Relaxed structures from a DFT study of Co substituting for Si at the coincidence interface of B20 CoSi(001) with two sheets of graphene

They can include metastable forms and reference structures, such as a clean host or a free molecule. Learned potentials proposed many of the starting structures, and made any amorphous part.

A slab (C60Co49Si47, net moment 4.5 μB), relaxed in r2SCAN+rVV10 with the first 46 atoms held:
156
Lattice="8.7486 0 0 0 8.7486 0 0 0 31.25" pbc="T T F"
C 6.32 0.431 9.846
C 1.259 0.617 9.844
C 3.593 1.201 9.812
C 2.238 1.596 9.82
C 5.925 1.786 9.84
C 4.571 2.179 9.831
C 1.842 2.95 9.824
C 0.489 3.348 9.842
C 4.177 3.535 9.842
C 2.821 3.928 9.833
C 6.508 4.119 9.832
C 5.155 4.514 9.836
C 0.094 4.702 9.836
C 7.488 5.097 9.831
C 2.426 5.284 9.84
C 1.072 5.679 9.85
C 4.761 5.868 9.831
C 3.407 6.262 9.844
C 7.092 6.451 9.848
C 5.738 6.847 9.833
C 3.01 7.617 9.849
C 5.343 8.201 9.832
C 3.99 8.596 9.825
C 7.677 0.037 9.863
C 8.655 1.013 9.854
C 8.259 2.369 9.861
C 6.903 2.764 9.853
C 0.678 7.034 9.872
C 8.072 7.43 9.881
C 1.655 8.012 9.856
Si 2.715 0.742 13.039
Si 7.088 0.723 13.034
Co 3.533 2.921 13.045
Co 7.903 2.899 13.03
Si 2.714 5.113 13.038
Si 7.092 5.099 13.033
Co 3.523 7.294 13.036
Co 7.903 7.28 13.028
Si 1.336 2.848 13.624
Si 5.713 2.848 13.624
Si 1.334 7.224 13.619
Si 5.711 7.226 13.61
Co 0.5 0.695 13.847
Co 4.873 0.696 13.848
Co 0.499 5.068 13.842
Co 4.876 5.074 13.842
C 2.589 0.164 6.483
C 1.235 0.559 6.486
C 4.922 0.747 6.481
C 3.568 1.142 6.48
C 7.255 1.331 6.487
C 5.901 1.726 6.483
C 0.839 1.914 6.485
C 8.233 2.309 6.487
C 3.172 2.497 6.479
C 1.818 2.892 6.481
C 5.505 3.08 6.482
C 4.151 3.475 6.48
C 7.838 3.663 6.485
C 6.484 4.059 6.484
C 1.423 4.247 6.483
C 0.068 4.642 6.485
C 3.756 4.83 6.482
C 2.401 5.225 6.483
C 6.089 5.413 6.484
C 4.734 5.808 6.483
C 8.422 5.996 6.487
C 7.067 6.391 6.487
C 2.006 6.58 6.486
C 0.651 6.975 6.489
C 4.339 7.163 6.483
C 2.984 7.558 6.484
C 6.672 7.746 6.486
C 5.317 8.141 6.483
C 0.256 8.329 6.489
C 7.65 8.725 6.488
Co 7.006 4.149 15.148
Co 7.005 8.522 15.149
Si 3.519 2.003 15.16
Si 7.894 1.998 15.157
Co 2.631 4.155 15.151
Si 3.52 6.378 15.157
Si 7.893 6.374 15.154
Co 2.63 8.527 15.151
Co 1.386 1.938 16.027
Co 5.76 1.937 16.026
Si 0.498 4.176 15.964
Si 4.872 4.178 15.963
Co 1.384 6.31 16.027
Co 5.76 6.311 16.025
Si 0.498 8.55 15.965
Si 4.873 8.55 15.964
Co 3.566 2.86 17.31
Co 7.94 2.859 17.308
Co 3.566 7.233 17.311
Co 7.939 7.232 17.308
Si 2.697 0.628 17.365
Si 7.071 0.628 17.365
Si 2.697 5.004 17.366
Si 7.07 5.002 17.364
Co 0.459 0.676 18.22
Co 4.837 0.677 18.22
Si 1.331 2.815 18.172
Si 5.705 2.816 18.169
Co 0.456 5.05 18.221
Co 4.837 5.055 18.221
Si 1.329 7.188 18.171
Si 5.706 7.189 18.174
Si 3.516 1.992 19.545
Co 2.649 4.134 19.502
Co 7.019 4.129 19.503
Co 2.646 8.507 19.497
Co 7.019 8.509 19.504
Si 7.894 1.994 19.55
Si 3.518 6.369 19.553
Si 7.889 6.369 19.551
Co 1.375 1.945 20.413
Co 5.751 1.948 20.42
Si 0.513 4.179 20.358
Si 4.885 4.191 20.357
Co 1.373 6.318 20.411
Co 5.754 6.329 20.427
Si 0.511 8.553 20.358
Si 4.884 8.554 20.361
Si 2.687 0.63 21.747
Co 3.591 2.864 21.687
Co 7.962 2.871 21.694
Co 3.58 7.246 21.694
Co 7.955 7.247 21.694
Si 7.072 0.634 21.761
Si 2.696 5.013 21.756
Si 7.072 5.016 21.759
Co 0.452 0.667 22.587
Co 4.834 0.679 22.57
Si 1.343 2.806 22.57
Si 5.711 2.824 22.552
Co 0.455 5.025 22.584
Co 4.829 5.041 22.575
Si 1.323 7.171 22.559
Si 5.685 7.198 22.61
Co 2.625 8.465 23.84
Co 2.707 4.101 23.857
Co 7.067 4.089 23.857
Co 7.063 8.495 23.868
Si 3.575 1.943 24.093
Si 7.966 1.96 24.15
Si 3.559 6.34 24.122
Si 7.935 6.336 24.106
Co 1.396 1.897 24.703
Co 5.793 1.932 24.684
Si 0.562 4.103 24.745
Si 4.917 4.106 24.733
Co 1.363 6.272 24.7
Co 5.771 6.25 24.709
Co 4.798 8.417 24.726
Si 0.509 8.482 24.749

A slab (C60Co49Si47, net moment 7.7 μB), relaxed in r2SCAN+rVV10 with the first 46 atoms held:
156
Lattice="8.7486 0 0 0 8.7486 0 0 0 31.25" pbc="T T F"
C 6.32 0.431 9.846
C 1.259 0.617 9.844
C 3.593 1.201 9.812
C 2.238 1.596 9.82
C 5.925 1.786 9.84
C 4.571 2.179 9.831
C 1.842 2.95 9.824
C 0.489 3.348 9.842
C 4.177 3.535 9.842
C 2.821 3.928 9.833
C 6.508 4.119 9.832
C 5.155 4.514 9.836
C 0.094 4.702 9.836
C 7.488 5.097 9.831
C 2.426 5.284 9.84
C 1.072 5.679 9.85
C 4.761 5.868 9.831
C 3.407 6.262 9.844
C 7.092 6.451 9.848
C 5.738 6.847 9.833
C 3.01 7.617 9.849
C 5.343 8.201 9.832
C 3.99 8.596 9.825
C 7.677 0.037 9.863
C 8.655 1.013 9.854
C 8.259 2.369 9.861
C 6.903 2.764 9.853
C 0.678 7.034 9.872
C 8.072 7.43 9.881
C 1.655 8.012 9.856
Si 2.715 0.742 13.039
Si 7.088 0.723 13.034
Co 3.533 2.921 13.045
Co 7.903 2.899 13.03
Si 2.714 5.113 13.038
Si 7.092 5.099 13.033
Co 3.523 7.294 13.036
Co 7.903 7.28 13.028
Si 1.336 2.848 13.624
Si 5.713 2.848 13.624
Si 1.334 7.224 13.619
Si 5.711 7.226 13.61
Co 0.5 0.695 13.847
Co 4.873 0.696 13.848
Co 0.499 5.068 13.842
Co 4.876 5.074 13.842
C 2.606 0.163 6.483
C 1.251 0.559 6.485
C 4.939 0.747 6.481
C 3.584 1.142 6.479
C 7.272 1.33 6.486
C 5.917 1.725 6.483
C 0.856 1.913 6.484
C 8.25 2.308 6.486
C 3.189 2.496 6.479
C 1.835 2.891 6.481
C 5.522 3.08 6.482
C 4.167 3.475 6.48
C 7.855 3.663 6.485
C 6.5 4.058 6.484
C 1.439 4.246 6.483
C 0.085 4.641 6.485
C 3.772 4.829 6.481
C 2.418 5.224 6.483
C 6.105 5.413 6.484
C 4.751 5.808 6.482
C 8.438 5.996 6.487
C 7.084 6.391 6.486
C 2.023 6.579 6.486
C 0.668 6.974 6.488
C 4.356 7.162 6.483
C 3.001 7.557 6.484
C 6.688 7.745 6.486
C 5.334 8.141 6.483
C 0.273 8.329 6.489
C 7.667 8.724 6.488
Co 7.004 4.153 15.147
Si 3.52 2.003 15.162
Si 7.892 1.998 15.157
Co 2.631 4.153 15.151
Si 3.518 6.376 15.154
Si 7.893 6.375 15.155
Co 2.63 8.526 15.152
Co 7.006 8.521 15.15
Co 1.385 1.939 16.026
Co 5.759 1.934 16.03
Si 0.498 4.176 15.962
Si 4.87 4.171 15.962
Co 1.385 6.31 16.028
Co 5.755 6.307 16.034
Si 0.498 8.552 15.967
Si 4.875 8.554 15.961
Co 3.571 2.851 17.318
Co 7.935 2.862 17.303
Co 3.59 7.235 17.305
Co 7.936 7.236 17.313
Si 2.701 0.632 17.358
Si 7.072 0.63 17.373
Si 2.7 4.998 17.364
Si 7.075 5.004 17.364
Co 0.453 0.67 18.228
Co 4.839 0.68 18.25
Si 1.326 2.821 18.167
Si 5.706 2.814 18.176
Co 0.461 5.055 18.219
Co 4.84 5.055 18.217
Si 1.323 7.183 18.167
Si 5.709 7.189 18.185
Co 2.656 8.463 19.448
Si 7.896 2.009 19.547
Co 2.663 4.131 19.499
Co 7.02 4.139 19.503
Co 7.001 8.501 19.525
Si 3.492 1.96 19.598
Si 3.539 6.359 19.557
Si 7.91 6.376 19.555
Co 5.766 1.939 20.433
Co 1.328 2.015 20.361
Si 0.513 4.189 20.357
Si 4.9 4.188 20.357
Co 1.402 6.322 20.419
Si 0.579 8.586 20.395
Si 4.837 8.578 20.414
Co 5.779 6.326 20.452
Co 2.672 0.653 21.724
Co 3.631 2.896 21.695
Co 7.96 2.871 21.708
Co 3.626 7.188 21.732
Co 7.981 7.259 21.682
Si 7.074 0.628 21.779
Si 2.708 5.006 21.762
Si 7.097 5.005 21.767
Co 4.877 0.639 22.614
Co 0.423 0.659 22.62
Si 1.366 2.775 22.555
Si 5.737 2.802 22.595
Co 0.476 5.042 22.578
Co 4.849 5.041 22.59
Si 1.381 7.226 22.562
Si 5.748 7.176 22.606
Co 2.719 4.094 23.849
Co 7.087 4.104 23.868
Co 2.737 8.463 23.924
Co 7.101 8.472 23.892
Si 3.557 1.937 24.046
Si 7.944 1.969 24.139
Si 7.97 6.324 24.136
Si 3.607 6.319 24.164
Co 1.389 1.901 24.706
Co 5.745 1.9 24.728
Si 0.576 4.105 24.728
Co 1.41 6.269 24.685
Co 5.793 6.258 24.716
Si 4.944 4.103 24.761
Si 0.58 8.465 24.779
Si 4.97 8.451 24.788

A slab (C60Co49Si47, net moment 7 μB), relaxed in r2SCAN+rVV10 with the first 46 atoms held:
156
Lattice="8.7486 0 0 0 8.7486 0 0 0 31.25" pbc="T T F"
C 6.32 0.431 9.846
C 1.259 0.617 9.844
C 3.593 1.201 9.812
C 2.238 1.596 9.82
C 5.925 1.786 9.84
C 4.571 2.179 9.831
C 1.842 2.95 9.824
C 0.489 3.348 9.842
C 4.177 3.535 9.842
C 2.821 3.928 9.833
C 6.508 4.119 9.832
C 5.155 4.514 9.836
C 0.094 4.702 9.836
C 7.488 5.097 9.831
C 2.426 5.284 9.84
C 1.072 5.679 9.85
C 4.761 5.868 9.831
C 3.407 6.262 9.844
C 7.092 6.451 9.848
C 5.738 6.847 9.833
C 3.01 7.617 9.849
C 5.343 8.201 9.832
C 3.99 8.596 9.825
C 7.677 0.037 9.863
C 8.655 1.013 9.854
C 8.259 2.369 9.861
C 6.903 2.764 9.853
C 0.678 7.034 9.872
C 8.072 7.43 9.881
C 1.655 8.012 9.856
Si 2.715 0.742 13.039
Si 7.088 0.723 13.034
Co 3.533 2.921 13.045
Co 7.903 2.899 13.03
Si 2.714 5.113 13.038
Si 7.092 5.099 13.033
Co 3.523 7.294 13.036
Co 7.903 7.28 13.028
Si 1.336 2.848 13.624
Si 5.713 2.848 13.624
Si 1.334 7.224 13.619
Si 5.711 7.226 13.61
Co 0.5 0.695 13.847
Co 4.873 0.696 13.848
Co 0.499 5.068 13.842
Co 4.876 5.074 13.842
C 2.566 0.168 6.482
C 1.211 0.564 6.485
C 4.899 0.752 6.481
C 3.544 1.147 6.479
C 7.232 1.335 6.486
C 5.877 1.73 6.483
C 0.816 1.918 6.484
C 8.21 2.313 6.486
C 3.149 2.501 6.479
C 1.794 2.897 6.481
C 5.482 3.085 6.481
C 4.128 3.48 6.48
C 7.815 3.668 6.484
C 6.46 4.063 6.483
C 1.399 4.251 6.482
C 0.045 4.646 6.484
C 3.732 4.834 6.481
C 2.378 5.229 6.483
C 6.065 5.418 6.483
C 4.711 5.813 6.482
C 8.398 6.001 6.487
C 7.044 6.396 6.486
C 1.983 6.584 6.485
C 0.628 6.979 6.488
C 4.316 7.167 6.482
C 2.961 7.562 6.484
C 6.648 7.751 6.486
C 5.294 8.146 6.482
C 0.233 8.334 6.488
C 7.627 8.729 6.488
Co 7.005 4.149 15.149
Co 7.006 8.522 15.148
Si 3.52 2.004 15.159
Si 7.894 1.999 15.155
Co 2.632 4.157 15.151
Si 3.522 6.38 15.158
Si 7.893 6.374 15.154
Co 2.63 8.526 15.15
Co 1.387 1.939 16.026
Co 5.759 1.937 16.024
Si 0.499 4.179 15.963
Si 4.872 4.18 15.966
Co 1.386 6.312 16.027
Co 5.76 6.31 16.026
Si 4.873 8.547 15.963
Si 0.498 8.55 15.964
Co 3.565 2.861 17.31
Co 7.939 2.861 17.304
Co 3.565 7.235 17.315
Co 7.939 7.232 17.31
Si 2.697 0.628 17.364
Si 7.072 0.628 17.36
Si 2.704 5.007 17.368
Si 7.069 5.002 17.368
Co 0.458 0.683 18.221
Co 4.838 0.671 18.224
Si 1.327 2.821 18.163
Si 5.704 2.82 18.162
Co 4.833 5.049 18.249
Co 0.465 5.058 18.221
Si 1.328 7.193 18.17
Si 5.705 7.179 18.172
Si 3.512 1.996 19.537
Si 7.893 1.996 19.541
Co 2.628 4.13 19.511
Co 7.023 4.124 19.504
Co 2.635 8.507 19.501
Co 7 8.506 19.503
Si 3.517 6.369 19.56
Si 7.887 6.366 19.555
Co 5.729 1.931 20.371
Co 1.391 1.958 20.432
Si 0.506 4.211 20.367
Si 4.92 4.166 20.41
Co 1.357 6.34 20.424
Co 5.776 6.325 20.442
Si 4.877 8.548 20.363
Si 0.498 8.574 20.358
Co 3.544 2.891 21.673
Co 8.011 2.881 21.664
Co 3.56 7.252 21.685
Co 7.937 7.284 21.685
Si 2.691 0.637 21.754
Si 7.021 0.714 21.802
Si 2.667 5.035 21.764
Si 7.027 4.952 21.811
Co 4.806 0.638 22.566
Co 0.433 0.692 22.571
Si 1.333 2.846 22.587
Co 5.759 2.883 22.598
Co 0.428 5.085 22.589
Co 4.779 5.114 22.598
Si 1.319 7.21 22.582
Si 5.696 7.226 22.58
Co 2.698 4.145 23.861
Co 2.682 8.512 23.855
Co 7.073 8.503 23.876
Co 7.15 4.19 23.973
Si 3.595 2.005 24.052
Si 7.918 1.999 24.103
Si 3.558 6.383 24.124
Si 7.943 6.385 24.162
Co 1.391 1.933 24.679
Si 4.948 4.101 24.697
Co 1.384 6.319 24.716
Co 5.744 6.314 24.709
Co 5.75 1.882 24.782
Si 0.589 4.141 24.78
Si 0.554 8.523 24.756
Si 4.909 8.496 24.755

A slab (C60Co48Si48), relaxed in r2SCAN+rVV10 with the first 46 atoms held:
156
Lattice="8.7486 0 0 0 8.7486 0 0 0 31.25" pbc="T T F"
C 6.32 0.431 9.846
C 1.259 0.617 9.844
C 3.593 1.201 9.812
C 2.238 1.596 9.82
C 5.925 1.786 9.84
C 4.571 2.179 9.831
C 1.842 2.95 9.824
C 0.489 3.348 9.842
C 4.177 3.535 9.842
C 2.821 3.928 9.833
C 6.508 4.119 9.832
C 5.155 4.514 9.836
C 0.094 4.702 9.836
C 7.488 5.097 9.831
C 2.426 5.284 9.84
C 1.072 5.679 9.85
C 4.761 5.868 9.831
C 3.407 6.262 9.844
C 7.092 6.451 9.848
C 5.738 6.847 9.833
C 3.01 7.617 9.849
C 5.343 8.201 9.832
C 3.99 8.596 9.825
C 7.677 0.037 9.863
C 8.655 1.013 9.854
C 8.259 2.369 9.861
C 6.903 2.764 9.853
C 0.678 7.034 9.872
C 8.072 7.43 9.881
C 1.655 8.012 9.856
Si 2.715 0.742 13.039
Si 7.088 0.723 13.034
Co 3.533 2.921 13.045
Co 7.903 2.899 13.03
Si 2.714 5.113 13.038
Si 7.092 5.099 13.033
Co 3.523 7.294 13.036
Co 7.903 7.28 13.028
Si 1.336 2.848 13.624
Si 5.713 2.848 13.624
Si 1.334 7.224 13.619
Si 5.711 7.226 13.61
Co 0.5 0.695 13.847
Co 4.873 0.696 13.848
Co 0.499 5.068 13.842
Co 4.876 5.074 13.842
C 2.596 0.174 6.477
C 1.242 0.57 6.48
C 4.929 0.758 6.475
C 3.575 1.153 6.474
C 7.262 1.341 6.48
C 5.907 1.736 6.477
C 0.846 1.924 6.479
C 8.24 2.319 6.48
C 3.179 2.507 6.474
C 1.825 2.903 6.476
C 5.512 3.091 6.476
C 4.158 3.486 6.475
C 7.845 3.674 6.479
C 6.491 4.069 6.478
C 1.43 4.257 6.477
C 0.075 4.652 6.479
C 3.763 4.84 6.476
C 2.408 5.236 6.478
C 6.096 5.424 6.478
C 4.741 5.819 6.477
C 8.428 6.007 6.481
C 7.074 6.402 6.48
C 2.013 6.59 6.48
C 0.658 6.985 6.483
C 4.346 7.173 6.477
C 2.991 7.569 6.478
C 6.679 7.757 6.48
C 5.324 8.152 6.477
C 0.263 8.34 6.483
C 7.657 8.735 6.482
Co 7.006 4.149 15.148
Co 7.005 8.522 15.148
Si 3.519 2.003 15.16
Si 7.893 1.998 15.158
Co 2.63 4.155 15.151
Si 3.52 6.379 15.157
Si 7.894 6.375 15.154
Co 2.63 8.528 15.15
Co 1.384 1.938 16.028
Co 5.76 1.937 16.027
Si 0.498 4.178 15.965
Si 4.872 4.178 15.963
Co 1.384 6.312 16.026
Co 5.76 6.311 16.025
Si 0.498 8.551 15.965
Si 4.873 8.551 15.965
Co 3.567 2.86 17.31
Co 7.941 2.858 17.309
Co 3.566 7.233 17.31
Co 7.94 7.232 17.308
Si 2.697 0.629 17.365
Si 7.071 0.628 17.365
Si 2.697 5.004 17.365
Si 7.072 5.003 17.364
Co 0.46 0.677 18.222
Co 4.835 0.677 18.222
Si 1.33 2.814 18.173
Si 5.705 2.814 18.172
Co 0.46 5.052 18.222
Co 4.835 5.052 18.222
Si 1.33 7.188 18.172
Si 5.705 7.188 18.172
Co 2.644 4.134 19.5
Co 7.018 4.133 19.5
Co 2.643 8.508 19.5
Co 7.018 8.507 19.501
Si 3.517 1.995 19.551
Si 7.891 1.994 19.551
Si 3.517 6.369 19.551
Si 7.892 6.369 19.551
Co 1.376 1.948 20.417
Co 5.751 1.948 20.417
Si 0.509 4.182 20.36
Si 4.883 4.182 20.36
Co 1.376 6.322 20.417
Co 5.751 6.322 20.417
Si 0.509 8.557 20.361
Si 4.884 8.557 20.36
Co 3.576 2.872 21.692
Co 7.95 2.872 21.692
Co 3.577 7.247 21.692
Co 7.951 7.247 21.692
Si 2.688 0.635 21.759
Si 7.062 0.634 21.76
Si 2.688 5.008 21.759
Si 7.062 5.009 21.76
Co 0.445 0.659 22.583
Co 4.819 0.658 22.583
Si 1.324 2.809 22.573
Si 5.698 2.809 22.573
Co 0.445 5.032 22.583
Co 4.819 5.033 22.583
Si 1.325 7.183 22.574
Si 5.699 7.183 22.574
Co 2.682 4.104 23.859
Co 7.056 4.104 23.858
Co 2.681 8.479 23.858
Co 7.056 8.478 23.859
Si 3.551 1.961 24.117
Si 7.925 1.961 24.118
Si 3.552 6.335 24.118
Si 7.927 6.336 24.119
Co 1.362 1.9 24.697
Co 5.735 1.9 24.697
Si 0.542 4.105 24.747
Si 4.916 4.105 24.746
Co 1.363 6.274 24.697
Co 5.738 6.274 24.696
Si 0.542 8.479 24.747
Si 4.917 8.477 24.747

A slab (C60Co49Si47, net moment 5.1 μB), relaxed in r2SCAN+rVV10 with the first 46 atoms held:
156
Lattice="8.7486 0 0 0 8.7486 0 0 0 31.25" pbc="T T F"
C 6.32 0.431 9.846
C 1.259 0.617 9.844
C 3.593 1.201 9.812
C 2.238 1.596 9.82
C 5.925 1.786 9.84
C 4.571 2.179 9.831
C 1.842 2.95 9.824
C 0.489 3.348 9.842
C 4.177 3.535 9.842
C 2.821 3.928 9.833
C 6.508 4.119 9.832
C 5.155 4.514 9.836
C 0.094 4.702 9.836
C 7.488 5.097 9.831
C 2.426 5.284 9.84
C 1.072 5.679 9.85
C 4.761 5.868 9.831
C 3.407 6.262 9.844
C 7.092 6.451 9.848
C 5.738 6.847 9.833
C 3.01 7.617 9.849
C 5.343 8.201 9.832
C 3.99 8.596 9.825
C 7.677 0.037 9.863
C 8.655 1.013 9.854
C 8.259 2.369 9.861
C 6.903 2.764 9.853
C 0.678 7.034 9.872
C 8.072 7.43 9.881
C 1.655 8.012 9.856
Si 2.715 0.742 13.039
Si 7.088 0.723 13.034
Co 3.533 2.921 13.045
Co 7.903 2.899 13.03
Si 2.714 5.113 13.038
Si 7.092 5.099 13.033
Co 3.523 7.294 13.036
Co 7.903 7.28 13.028
Si 1.336 2.848 13.624
Si 5.713 2.848 13.624
Si 1.334 7.224 13.619
Si 5.711 7.226 13.61
Co 0.5 0.695 13.847
Co 4.873 0.696 13.848
Co 0.499 5.068 13.842
Co 4.876 5.074 13.842
C 2.582 0.159 6.467
C 1.227 0.555 6.47
C 4.914 0.743 6.465
C 3.56 1.138 6.464
C 7.247 1.326 6.471
C 5.893 1.721 6.467
C 0.832 1.909 6.469
C 8.226 2.304 6.471
C 3.165 2.492 6.464
C 1.81 2.888 6.466
C 5.498 3.076 6.466
C 4.143 3.471 6.465
C 7.831 3.659 6.47
C 6.476 4.054 6.468
C 1.415 4.242 6.467
C 0.06 4.637 6.47
C 3.748 4.825 6.466
C 2.393 5.221 6.468
C 6.081 5.409 6.468
C 4.726 5.804 6.467
C 8.414 5.992 6.472
C 7.059 6.387 6.471
C 1.998 6.575 6.47
C 0.644 6.97 6.473
C 4.331 7.158 6.467
C 2.977 7.553 6.468
C 6.664 7.742 6.471
C 5.31 8.137 6.467
C 0.248 8.325 6.474
C 7.643 8.72 6.473
Co 7.007 4.148 15.148
Co 7.005 8.523 15.149
Si 3.519 2.003 15.161
Si 7.894 1.998 15.158
Co 2.631 4.155 15.151
Si 3.52 6.379 15.156
Si 7.894 6.374 15.153
Co 2.63 8.528 15.151
Co 1.386 1.938 16.026
Co 5.761 1.937 16.026
Si 0.498 4.176 15.965
Si 4.872 4.178 15.963
Co 1.385 6.312 16.024
Co 5.762 6.311 16.023
Si 0.498 8.551 15.966
Si 4.872 8.55 15.965
Co 3.564 2.861 17.31
Co 7.938 2.857 17.309
Co 3.562 7.235 17.309
Co 7.938 7.233 17.306
Si 2.695 0.629 17.368
Si 7.07 0.628 17.366
Si 2.695 5.004 17.365
Si 7.07 5.001 17.365
Co 0.46 0.677 18.226
Co 4.831 0.676 18.225
Si 1.329 2.812 18.172
Si 5.704 2.813 18.172
Co 0.458 5.049 18.224
Co 4.833 5.051 18.221
Si 1.33 7.19 18.171
Si 5.704 7.189 18.168
Si 3.512 1.994 19.548
Co 2.636 4.134 19.498
Co 7.021 4.127 19.503
Si 3.515 6.372 19.547
Si 7.891 6.367 19.546
Co 2.639 8.509 19.509
Co 7.02 8.504 19.498
Si 7.892 1.993 19.556
Co 1.381 1.942 20.426
Co 5.755 1.961 20.417
Si 0.508 4.178 20.367
Si 4.885 4.188 20.357
Co 1.371 6.329 20.413
Co 5.756 6.32 20.407
Si 0.509 8.56 20.369
Si 4.887 8.555 20.361
Co 3.556 2.897 21.666
Co 7.947 2.869 21.705
Si 2.675 5.027 21.75
Co 3.567 7.245 21.681
Co 7.947 7.243 21.684
Si 7.061 0.627 21.751
Si 2.694 0.656 21.811
Si 7.055 5.003 21.758
Co 4.859 0.639 22.55
Co 0.43 0.665 22.596
Si 1.346 2.798 22.594
Si 5.648 2.809 22.591
Co 0.43 5.03 22.583
Co 4.804 5.053 22.573
Si 1.313 7.183 22.571
Si 5.703 7.183 22.554
Co 7.028 4.101 23.858
Co 2.653 4.151 23.865
Co 2.637 8.456 23.868
Co 7.04 8.478 23.86
Co 3.595 2.008 24.038
Si 7.922 1.962 24.117
Si 7.907 6.334 24.121
Si 3.537 6.35 24.134
Co 1.357 1.898 24.722
Co 5.757 1.886 24.742
Si 4.871 4.119 24.744
Co 1.34 6.283 24.694
Co 5.719 6.288 24.692
Si 4.856 8.482 24.696
Si 0.506 4.131 24.767
Si 0.499 8.458 24.761
